Relaxed crystal structures

TiTa3C (P4/nmm), relaxed in r2SCAN:
{"group": "P4/nmm", "origin": 2, "cell": {"a": 3.202, "c": 14.796}, "sites": [["Ti", "2c", 0.25, 0.25, 0.2164], ["Ta", "2c", 0.25, 0.25, 0.4418], ["Ta", "2c", 0.25, 0.25, 0.6737], ["Ta", "2c", 0.25, 0.25, 0.929], ["C", "2c", 0.25, 0.25, 0.074]]}

TiTa3C (P21/m), relaxed in r2SCAN:
{"group": "P2_1/m", "cell": {"a": 19.915, "b": 3.165, "c": 4.909, "beta": 95.01}, "sites": [["Ta", "2e", 0.0136, 0.75, 0.7481], ["Ti", "2e", 0.1203, 0.75, 0.2098], ["Ti", "2e", 0.1432, 0.25, 0.7239], ["Ta", "2e", 0.2567, 0.25, 0.1584], ["Ta", "2e", 0.2676, 0.75, 0.6485], ["Ta", "2e", 0.3816, 0.75, 0.2071], ["Ta", "2e", 0.3832, 0.25, 0.7066], ["Ta", "2e", 0.5004, 0.25, 0.25], ["C", "2e", 0.0666, 0.25, -0.0075], ["C", "2e", 0.1949, 0.75, -0.0575]]}

TiTa3C (P2/m), relaxed in r2SCAN:
{"group": "P2/m", "cell": {"a": 12.887, "b": 3.196, "c": 7.498, "beta": 89.38}, "sites": [["Ta", "1a", 0, 0, 0], ["Ti", "2n", 0.0672, 0.5, 0.322], ["Ti", "2m", 0.1425, 0, 0.678], ["Ta", "2n", 0.2029, 0.5, 1.0046], ["Ta", "2m", 0.2754, 0, 0.3254], ["Ta", "2n", 0.3285, 0.5, 0.6109], ["Ta", "2m", 0.3841, 0, 0.8996], ["Ta", "2n", 0.4411, 0.5, 0.1966], ["Ta", "1g", 0.5, 0, 0.5], ["C", "2n", 0.0713, 0.5, 0.8217], ["C", "2m", 0.1356, 0, 0.1738]]}

TiTa3C (P21/m), relaxed in r2SCAN:
{"group": "P2_1/m", "cell": {"a": 20.242, "b": 3.137, "c": 4.898, "beta": 91.09}, "sites": [["Ta", "2e", 0.0204, 0.75, 0.7465], ["Ta", "2e", 0.1136, 0.75, 0.2549], ["Ta", "2e", 0.1525, 0.25, 0.7478], ["Ta", "2e", 0.2474, 0.25, 0.2409], ["Ta", "2e", 0.279, 0.75, 0.7172], ["Ti", "2e", 0.3771, 0.75, 0.2533], ["Ti", "2e", 0.3922, 0.25, 0.7608], ["Ta", "2e", 0.4938, 0.25, 0.251], ["C", "2e", 0.0659, 0.25, 0.0022], ["C", "2e", 0.1982, 0.75, -0.003]]}

TiTa3C (Pm), relaxed in r2SCAN:
{"group": "Pm", "cell": {"a": 19.902, "b": 3.164, "c": 4.9, "beta": 94.3}, "sites": [["Ta", "1b", 0.015, 0.5, 0.748], ["Ti", "1a", 0.9875, 0, 0.2489], ["Ti", "1b", 0.1186, 0.5, 0.2166], ["Ta", "1a", 0.8819, 0, 0.7869], ["Ta", "1a", 0.1467, 0, 0.7198], ["Ti", "1b", 0.8583, 0.5, 0.2864], ["Ti", "1a", 0.252, 0, 0.1784], ["Ta", "1b", 0.7456, 0.5, 0.8408], ["Ta", "1b", 0.2729, 0.5, 0.6668], ["Ta", "1a", 0.7334, 0, 0.3535], ["Ta", "1b", 0.3815, 0.5, 0.2299], ["Ta", "1a", 0.6198, 0, 0.8036], ["Ta", "1a", 0.3859, 0, 0.7318], ["Ta", "1b", 0.618, 0.5, 0.3039], ["Ta", "1a", 0.5013, 0, 0.2667], ["Ta", "1b", 0.5012, 0.5, 0.7674], ["C", "1a", 0.0666, 0, 0.9916], ["C", "1b", 0.936, 0.5, 0.0215], ["C", "1b", 0.198, 0.5, 0.9608], ["C", "1a", 0.8066, 0, 0.0635]]}

TiTaC (Pmn21), relaxed in r2SCAN:
{"group": "Pmn2_1", "cell": {"a": 3.134, "b": 5.125, "c": 5.047}, "sites": [["Ti", "2a", 0, 0.9417, 0.022], ["Ta", "2a", 0, 0.5557, 0.594], ["C", "2a", 0, 0.2384, 0.3089]]}

TiTa3C (P21/m), relaxed in r2SCAN:
{"group": "P2_1/m", "cell": {"a": 79.926, "b": 3.154, "c": 4.875, "beta": 93.07}, "sites": [["Ta", "2e", 0.0043, 0.75, 0.7464], ["Ti", "2e", 0.0288, 0.75, 0.2292], ["Ti", "2e", 0.0371, 0.25, 0.738], ["Ta", "2e", 0.0616, 0.25, 0.2207], ["Ta", "2e", 0.0702, 0.75, 0.7136], ["Ti", "2e", 0.0947, 0.75, 0.1961], ["Ti", "2e", 0.103, 0.25, 0.7047], ["Ta", "2e", 0.1276, 0.25, 0.1864], ["Ta", "2e", 0.136, 0.75, 0.6791], ["Ti", "2e", 0.1607, 0.75, 0.1598], ["Ti", "2e", 0.1686, 0.25, 0.6669], ["Ta", "2e", 0.1936, 0.25, 0.1423], ["Ta", "2e", 0.2014, 0.75, 0.6343], ["Ti", "2e", 0.2273, 0.75, 0.0974], ["Ti", "2e", 0.2336, 0.25, 0.6069], ["Ta", "2e", 0.2615, 0.25, 0.035], ["Ta", "2e", 0.2646, 0.75, 0.5234], ["Ta", "2e", 0.2928, 0.75, 0.0675], ["Ta", "2e", 0.2934, 0.25, 0.5676], ["Ta", "2e", 0.3225, 0.25, 0.0948], ["Ta", "2e", 0.3224, 0.75, 0.5947], ["Ta", "2e", 0.3521, 0.75, 0.1209], ["Ta", "2e", 0.352, 0.25, 0.6211], ["Ta", "2e", 0.3817, 0.25, 0.146], ["Ta", "2e", 0.3817, 0.75, 0.6461], ["Ta", "2e", 0.4113, 0.75, 0.1717], ["Ta", "2e", 0.4113, 0.25, 0.6717], ["Ta", "2e", 0.4409, 0.25, 0.1975], ["Ta", "2e", 0.4408, 0.75, 0.6974], ["Ta", "2e", 0.4704, 0.75, 0.2235], ["Ta", "2e", 0.4704, 0.25, 0.7236], ["Ta", "2e", 0.5, 0.25, 0.25], ["C", "2e", 0.0166, 0.25, -0.0042], ["C", "2e", 0.0493, 0.75, 0.9714], ["C", "2e", 0.0825, 0.25, 0.9628], ["C", "2e", 0.1152, 0.75, 0.9377], ["C", "2e", 0.1483, 0.25, 0.9279], ["C", "2e", 0.181, 0.75, 0.8978], ["C", "2e", 0.2142, 0.25, 0.88], ["C", "2e", 0.2462, 0.75, 0.8245]]}

TiTa3C (Amm2), relaxed in r2SCAN:
{"group": "Amm2", "cell": {"a": 3.086, "b": 7.168, "c": 7.079}, "sites": [["Ti", "2a", 0, 0, 0], ["Ta", "2a", 0, 0, 0.4339], ["Ta", "4e", 0.5, 0.2081, 0.7153], ["C", "2b", 0.5, 0, 0.2109]]}

TiTa3C (P21/m), relaxed in r2SCAN:
{"group": "P2_1/m", "cell": {"a": 51.142, "b": 3.186, "c": 7.468, "beta": 91.52}, "sites": [["Ti", "2e", 0.0079, 0.25, 0.159], ["Ti", "2e", 0.0237, 0.75, 0.5207], ["Ti", "2e", 0.0427, 0.25, 0.8403], ["Ti", "2e", 0.0616, 0.75, 0.153], ["Ti", "2e", 0.0743, 0.25, 0.5176], ["Ti", "2e", 0.0943, 0.75, 0.8319], ["Ti", "2e", 0.115, 0.25, 0.1463], ["Ta", "2e", 0.1258, 0.75, 0.4941], ["Ti", "2e", 0.1458, 0.25, 0.8116], ["Ta", "2e", 0.1669, 0.75, 0.1333], ["Ta", "2e", 0.1781, 0.25, 0.4636], ["Ta", "2e", 0.1967, 0.75, 0.7953], ["Ta", "2e", 0.2176, 0.25, 0.1131], ["Ta", "2e", 0.2261, 0.75, 0.4073], ["Ta", "2e", 0.2424, 0.25, 0.6952], ["Ta", "2e", 0.2581, 0.75, -0.0035], ["Ta", "2e", 0.2713, 0.25, 0.3062], ["Ta", "2e", 0.2867, 0.75, 0.6075], ["Ta", "2e", 0.3015, 0.25, 0.9108], ["Ta", "2e", 0.3162, 0.75, 0.2146], ["Ta", "2e", 0.3307, 0.25, 0.5154], ["Ta", "2e", 0.3456, 0.75, 0.8181], ["Ta", "2e", 0.3602, 0.25, 0.1218], ["Ta", "2e", 0.3749, 0.75, 0.4249], ["Ta", "2e", 0.3898, 0.25, 0.7278], ["Ta", "2e", 0.4044, 0.75, 0.0306], ["Ta", "2e", 0.4191, 0.25, 0.333], ["Ta", "2e", 0.4338, 0.75, 0.6361], ["Ta", "2e", 0.4485, 0.25, 0.9392], ["Ta", "2e", 0.4632, 0.75, 0.2426], ["Ta", "2e", 0.4779, 0.25, 0.5458], ["Ta", "2e", 0.4927, 0.75, 0.8485], ["C", "2e", 0.0078, 0.25, 0.6673], ["C", "2e", 0.0262, 0.75, 0.007], ["C", "2e", 0.0595, 0.75, 0.6649], ["C", "2e", 0.0783, 0.25, 0.0146], ["C", "2e", 0.1099, 0.25, 0.6527], ["C", "2e", 0.1301, 0.75, -0.0048], ["C", "2e", 0.1614, 0.75, 0.6351], ["C", "2e", 0.1811, 0.25, -0.0372]]}

TiTa3C (Pmn21), relaxed in r2SCAN:
{"group": "Pmn2_1", "cell": {"a": 3.166, "b": 9.832, "c": 4.963}, "sites": [["Ti", "2a", 0, 0.9837, 0.298], ["C", "2a", 0, 0.1226, -0.0144], ["Ta", "2a", 0, 0.2669, 0.6628], ["Ta", "2a", 0, 0.7489, 0.6728], ["Ta", "2a", 0, 0.4973, 0.1755]]}

TiTa3C (Pm), relaxed in r2SCAN:
{"group": "Pm", "cell": {"a": 7.578, "b": 3.19, "c": 12.598, "beta": 91.66}, "sites": [["Ti", "1a", 0, 0, 0], ["Ti", "1a", 0.3194, 0, 0.8651], ["Ti", "1b", 0.3259, 0.5, 0.6551], ["Ti", "1b", 0.6461, 0.5, 0.9326], ["Ta", "1a", 0.0388, 0, 0.6069], ["Ta", "1a", 0.2283, 0, 0.2533], ["Ta", "1a", 0.4491, 0, 0.4891], ["Ta", "1a", 0.6378, 0, 0.7309], ["Ta", "1a", 0.6471, 0, 0.1444], ["Ta", "1a", 0.8358, 0, 0.3704], ["Ta", "1b", 0.1424, 0.5, 0.4328], ["Ta", "1b", 0.3277, 0.5, 0.0677], ["Ta", "1b", 0.5314, 0.5, 0.3129], ["Ta", "1b", 0.748, 0.5, 0.5492], ["Ta", "1b", 0.9374, 0.5, 0.1946], ["Ta", "1b", 0.9696, 0.5, 0.7986], ["C", "1a", 0.4842, 0, 0.0023], ["C", "1a", 0.8168, 0, 0.8695], ["C", "1b", 0.1489, 0.5, 0.9321], ["C", "1b", 0.4806, 0.5, 0.7955]]}

TiTa3C (Pm), relaxed in r2SCAN:
{"group": "Pm", "cell": {"a": 12.821, "b": 3.195, "c": 7.515, "beta": 90.32}, "sites": [["Ti", "1a", 0, 0, 0], ["Ti", "1b", 0.0718, 0.5, 0.3201], ["Ti", "1b", 0.931, 0.5, 0.6808], ["Ta", "1a", 0.1375, 0, 0.6684], ["Ti", "1a", 0.8611, 0, 0.3204], ["Ta", "1b", 0.2014, 0.5, -0.0012], ["Ta", "1b", 0.7992, 0.5, 0.9964], ["Ta", "1a", 0.277, 0, 0.317], ["Ta", "1a", 0.7239, 0, 0.6726], ["Ta", "1b", 0.3245, 0.5, 0.6035], ["Ta", "1b", 0.6724, 0.5, 0.386], ["Ta", "1a", 0.3831, 0, 0.8907], ["Ta", "1a", 0.6162, 0, 0.0983], ["Ta", "1b", 0.4412, 0.5, 0.1887], ["Ta", "1b", 0.5586, 0.5, 0.7998], ["Ta", "1a", 0.4988, 0, 0.4952], ["C", "1b", 0.0677, 0.5, 0.8251], ["C", "1b", 0.9305, 0.5, 0.179], ["C", "1a", 0.1357, 0, 0.1651], ["C", "1a", 0.8641, 0, 0.8303]]}

TiTa3C (P21/m), relaxed in r2SCAN:
{"group": "P2_1/m", "cell": {"a": 25.173, "b": 3.186, "c": 7.528, "beta": 91.51}, "sites": [["Ti", "2e", 0.018, 0.25, 0.1674], ["Ti", "2e", 0.0501, 0.75, 0.507], ["Ti", "2e", 0.0827, 0.25, 0.8376], ["Ti", "2e", 0.1185, 0.75, 0.1873], ["Ta", "2e", 0.1536, 0.25, 0.5241], ["Ta", "2e", 0.1922, 0.75, 0.8455], ["Ta", "2e", 0.2181, 0.25, 0.1342], ["Ta", "2e", 0.2474, 0.75, 0.4251], ["Ta", "2e", 0.2771, 0.25, 0.7276], ["Ta", "2e", 0.3062, 0.75, 0.0327], ["Ta", "2e", 0.337, 0.25, 0.3376], ["Ta", "2e", 0.3661, 0.75, 0.6406], ["Ta", "2e", 0.3959, 0.25, 0.943], ["Ta", "2e", 0.4257, 0.75, 0.2439], ["Ta", "2e", 0.4551, 0.25, 0.5457], ["Ta", "2e", 0.4852, 0.75, 0.8486], ["C", "2e", 0.0171, 0.25, 0.6698], ["C", "2e", 0.0541, 0.75, 0.0064], ["C", "2e", 0.089, 0.25, 0.338], ["C", "2e", 0.1212, 0.75, 0.6791]]}

TiTa3C (Pm), relaxed in PBEsol:
{"group": "Pm", "cell": {"a": 7.511, "b": 3.172, "c": 12.508, "beta": 91.57}, "sites": [["Ti", "1a", 0, 0, 0], ["Ti", "1a", 0.3186, 0, 0.8655], ["Ti", "1b", 0.3242, 0.5, 0.6553], ["Ti", "1b", 0.6464, 0.5, 0.9325], ["Ta", "1a", 0.0385, 0, 0.6066], ["Ta", "1a", 0.2298, 0, 0.2538], ["Ta", "1a", 0.448, 0, 0.4893], ["Ta", "1a", 0.637, 0, 0.7308], ["Ta", "1a", 0.6493, 0, 0.1442], ["Ta", "1a", 0.8364, 0, 0.3708], ["Ta", "1b", 0.1421, 0.5, 0.4323], ["Ta", "1b", 0.3285, 0.5, 0.0682], ["Ta", "1b", 0.5326, 0.5, 0.3132], ["Ta", "1b", 0.747, 0.5, 0.5491], ["Ta", "1b", 0.9396, 0.5, 0.1951], ["Ta", "1b", 0.9695, 0.5, 0.7986], ["C", "1a", 0.4852, 0, 0.0022], ["C", "1a", 0.8163, 0, 0.8697], ["C", "1b", 0.1492, 0.5, 0.9324], ["C", "1b", 0.4791, 0.5, 0.7956]]}

TiTa3C (P21/m), relaxed in PBEsol:
{"group": "P2_1/m", "cell": {"a": 78.683, "b": 3.145, "c": 4.86, "beta": 90.71}, "sites": [["Ta", "2e", 0.0055, 0.75, 0.7467], ["Ta", "2e", 0.0285, 0.75, 0.2535], ["Ta", "2e", 0.0394, 0.25, 0.7474], ["Ta", "2e", 0.0626, 0.25, 0.2529], ["Ta", "2e", 0.0733, 0.75, 0.7467], ["Ta", "2e", 0.0972, 0.75, 0.2484], ["Ta", "2e", 0.1067, 0.25, 0.7391], ["Ti", "2e", 0.1303, 0.25, 0.2064], ["Ti", "2e", 0.139, 0.75, 0.7024], ["Ti", "2e", 0.1631, 0.75, 0.279], ["Ti", "2e", 0.1703, 0.25, 0.7804], ["Ti", "2e", 0.1954, 0.25, 0.1986], ["Ti", "2e", 0.2019, 0.75, 0.7003], ["Ti", "2e", 0.2275, 0.75, 0.3012], ["Ti", "2e", 0.2334, 0.25, 0.8004], ["Ta", "2e", 0.2615, 0.25, 0.1986], ["Ta", "2e", 0.2642, 0.75, 0.6862], ["Ta", "2e", 0.2928, 0.75, 0.2091], ["Ta", "2e", 0.2932, 0.25, 0.7081], ["Ta", "2e", 0.3224, 0.25, 0.2143], ["Ta", "2e", 0.3223, 0.75, 0.7141], ["Ta", "2e", 0.352, 0.75, 0.2209], ["Ta", "2e", 0.352, 0.25, 0.7213], ["Ta", "2e", 0.3816, 0.25, 0.2262], ["Ta", "2e", 0.3817, 0.75, 0.7264], ["Ta", "2e", 0.4112, 0.75, 0.232], ["Ta", "2e", 0.4112, 0.25, 0.732], ["Ta", "2e", 0.4408, 0.25, 0.2377], ["Ta", "2e", 0.4408, 0.75, 0.7377], ["Ta", "2e", 0.4704, 0.75, 0.2439], ["Ta", "2e", 0.4704, 0.25, 0.7439], ["Ta", "2e", 0.5, 0.25, 0.25], ["C", "2e", 0.017, 0.25, 0.0003], ["C", "2e", 0.051, 0.75, 0.0012], ["C", "2e", 0.0848, 0.25, 1.0002], ["C", "2e", 0.1188, 0.75, 0.9806], ["C", "2e", 0.1508, 0.25, 0.4853], ["C", "2e", 0.1826, 0.75, 0.9925], ["C", "2e", 0.2145, 0.25, 0.4984], ["C", "2e", 0.2459, 0.75, 0.003]]}
